Relaxed structures from a DFT study of PH3 adsorbed on bare NiAl(110)

They can include metastable forms and reference structures, such as a clean host or a free molecule. Learned potentials proposed many of the starting structures, and made any amorphous part.

A slab (Al32H3Ni32P), relaxed in rev-vdW-DF2 with the first 32 atoms held:
68
Lattice="11.5225 0 0 -5.7612 8.1476 0 0 0 23.1863" pbc="T T F"
Al 1.441 0 5.04
Al 4.321 0 5.04
Al 7.202 0 5.04
Al 10.082 0 5.04
Ni 0 2.037 5.04
Ni 2.88 2.037 5.04
Ni 5.761 2.037 5.04
Ni 8.641 2.037 5.04
Al -1.441 4.074 5.04
Al 1.441 4.074 5.04
Al 4.321 4.074 5.04
Al 7.202 4.074 5.04
Ni -2.88 6.111 5.04
Ni 0 6.111 5.04
Ni 2.88 6.111 5.04
Ni 5.761 6.111 5.04
Ni 0 0 7.078
Ni 2.88 0 7.078
Ni 5.761 0 7.078
Ni 8.641 0 7.078
Al -1.441 2.037 7.078
Al 1.441 2.037 7.078
Al 4.321 2.037 7.078
Al 7.202 2.037 7.078
Ni -2.88 4.074 7.078
Ni 0 4.074 7.078
Ni 2.88 4.074 7.078
Ni 5.761 4.074 7.078
Al -4.321 6.111 7.078
Al -1.441 6.111 7.078
Al 1.441 6.111 7.078
Al 4.321 6.111 7.078
Al 1.442 0.005 9.109
Al 4.324 0.006 9.107
Ni -0.01 2.043 9.074
Ni 5.776 2.044 9.075
Ni 8.639 2.028 9.09
Ni 2.881 2.061 9.124
Al -1.452 4.074 9.106
Al 4.307 4.074 9.149
Al 7.213 4.075 9.108
Ni -2.877 6.12 9.09
Ni -0.012 6.106 9.078
Ni 2.878 6.088 9.124
Ni 5.773 6.105 9.071
Al 1.438 8.142 9.109
Al 4.319 8.144 9.107
Al 1.452 4.075 9.151
Ni -0.001 0.001 11.038
Ni 2.882 0.008 11.036
Ni 5.761 0.001 11.04
Ni -2.879 4.075 11.047
Ni -0.05 4.07 11.026
Ni 5.805 4.079 11.028
Ni 2.881 8.141 11.036
Al 1.409 2.012 11.19
Al 4.361 2.012 11.182
Al 10.072 2.029 11.246
Al -4.311 6.12 11.245
Al 1.403 6.137 11.194
Al 4.355 6.137 11.178
Al 7.204 2.03 11.253
Ni 2.879 4.074 11.273
Al -1.443 6.12 11.254
P 2.913 4.073 13.449
H 3.573 3.023 14.155
H 1.695 4.048 14.188
H 3.523 5.152 14.155

A slab (Al32H3Ni32P), relaxed in vdW-DF2 with the first 32 atoms held:
68
Lattice="11.7522 0 0 -5.8761 8.3101 0 0 0 23.6486" pbc="T T F"
Al 1.469 0 5.141
Al 4.407 0 5.141
Al 7.346 0 5.141
Al 10.283 0 5.141
Ni 0 2.078 5.141
Ni 2.938 2.078 5.141
Ni 5.876 2.078 5.141
Ni 8.814 2.078 5.141
Al -1.469 4.155 5.141
Al 1.469 4.155 5.141
Al 4.407 4.155 5.141
Al 7.346 4.155 5.141
Ni -2.938 6.233 5.141
Ni 0 6.233 5.141
Ni 2.938 6.233 5.141
Ni 5.876 6.233 5.141
Ni 0 0 7.219
Ni 2.938 0 7.219
Ni 5.876 0 7.219
Ni 8.814 0 7.219
Al -1.469 2.078 7.219
Al 1.469 2.078 7.219
Al 4.407 2.078 7.219
Al 7.346 2.078 7.219
Ni -2.938 4.155 7.219
Ni 0 4.155 7.219
Ni 2.938 4.155 7.219
Ni 5.876 4.155 7.219
Al -4.407 6.233 7.219
Al -1.469 6.233 7.219
Al 1.469 6.233 7.219
Al 4.407 6.233 7.219
Ni -0.005 2.089 9.239
Ni 5.882 2.088 9.242
Ni -0.008 6.226 9.239
Ni 5.882 6.226 9.237
Al 1.47 0.003 9.3
Al 4.41 0.004 9.301
Al 10.283 0 9.3
Ni 2.94 2.102 9.29
Ni 8.811 2.07 9.256
Al -1.481 4.157 9.299
Al 7.357 4.156 9.298
Ni -2.935 6.241 9.255
Ni 2.937 6.213 9.294
Al 1.464 8.309 9.301
Al 1.493 4.159 9.367
Al 4.384 4.157 9.367
Ni 0.001 0.003 11.276
Ni 2.938 0.01 11.273
Ni 5.875 0.003 11.277
Ni -2.938 4.157 11.285
Ni -0.059 4.152 11.267
Ni 5.937 4.163 11.266
Ni 2.938 8.302 11.271
Al 1.433 2.053 11.404
Al 4.451 2.053 11.411
Al 1.42 6.259 11.411
Al 4.449 6.26 11.407
Al 7.349 2.068 11.489
Al 10.269 2.068 11.479
Al -4.393 6.245 11.478
Al -1.473 6.245 11.486
Ni 2.939 4.155 11.595
P 2.939 4.177 13.85
H 2.877 5.413 14.545
H 1.903 3.526 14.569
H 4.031 3.627 14.57

A slab (Al32H3Ni32P), relaxed in RPBE with the first 32 atoms held:
68
Lattice="11.6665 0 0 -5.8332 8.2494 0 0 0 23.4761" pbc="T T F"
Al 1.459 0 5.104
Al 4.375 0 5.104
Al 7.292 0 5.104
Al 10.208 0 5.104
Ni 0 2.063 5.104
Ni 2.916 2.063 5.104
Ni 5.833 2.063 5.104
Ni 8.749 2.063 5.104
Al -1.459 4.125 5.104
Al 1.459 4.125 5.104
Al 4.375 4.125 5.104
Al 7.292 4.125 5.104
Ni -2.916 6.188 5.104
Ni 0 6.188 5.104
Ni 2.916 6.188 5.104
Ni 5.833 6.188 5.104
Ni 0 0 7.166
Ni 2.916 0 7.166
Ni 5.833 0 7.166
Ni 8.749 0 7.166
Al -1.459 2.063 7.166
Al 1.459 2.063 7.166
Al 4.375 2.063 7.166
Al 7.292 2.063 7.166
Ni -2.916 4.125 7.166
Ni 0 4.125 7.166
Ni 2.916 4.125 7.166
Ni 5.833 4.125 7.166
Al -4.375 6.188 7.166
Al -1.459 6.188 7.166
Al 1.459 6.188 7.166
Al 4.375 6.188 7.166
Al 1.459 0.005 9.227
Al 4.378 0.006 9.228
Ni -0.007 2.071 9.183
Ni 2.918 2.085 9.229
Ni 5.843 2.071 9.186
Ni 8.747 2.053 9.196
Al -1.47 4.125 9.226
Al 7.304 4.126 9.226
Ni -2.913 6.197 9.196
Ni -0.011 6.181 9.184
Ni 2.916 6.169 9.233
Ni 5.841 6.182 9.181
Al 1.454 8.245 9.227
Al 4.375 8.247 9.228
Al 1.474 4.128 9.276
Al 4.36 4.126 9.276
Ni 0.001 0.002 11.19
Ni 2.917 0.009 11.186
Ni 5.833 0.002 11.191
Ni -2.917 4.126 11.198
Ni -0.052 4.121 11.178
Ni 5.887 4.13 11.178
Ni 2.915 8.24 11.184
Al 1.427 2.041 11.308
Al 4.411 2.04 11.313
Al 1.418 6.209 11.313
Al 4.41 6.209 11.311
Al 7.295 2.053 11.371
Al 10.197 2.053 11.363
Al -4.364 6.198 11.362
Al -1.462 6.198 11.37
Ni 2.917 4.123 11.458
P 2.917 4.146 13.656
H 1.9 3.465 14.388
H 4.028 3.631 14.386
H 2.817 5.383 14.36
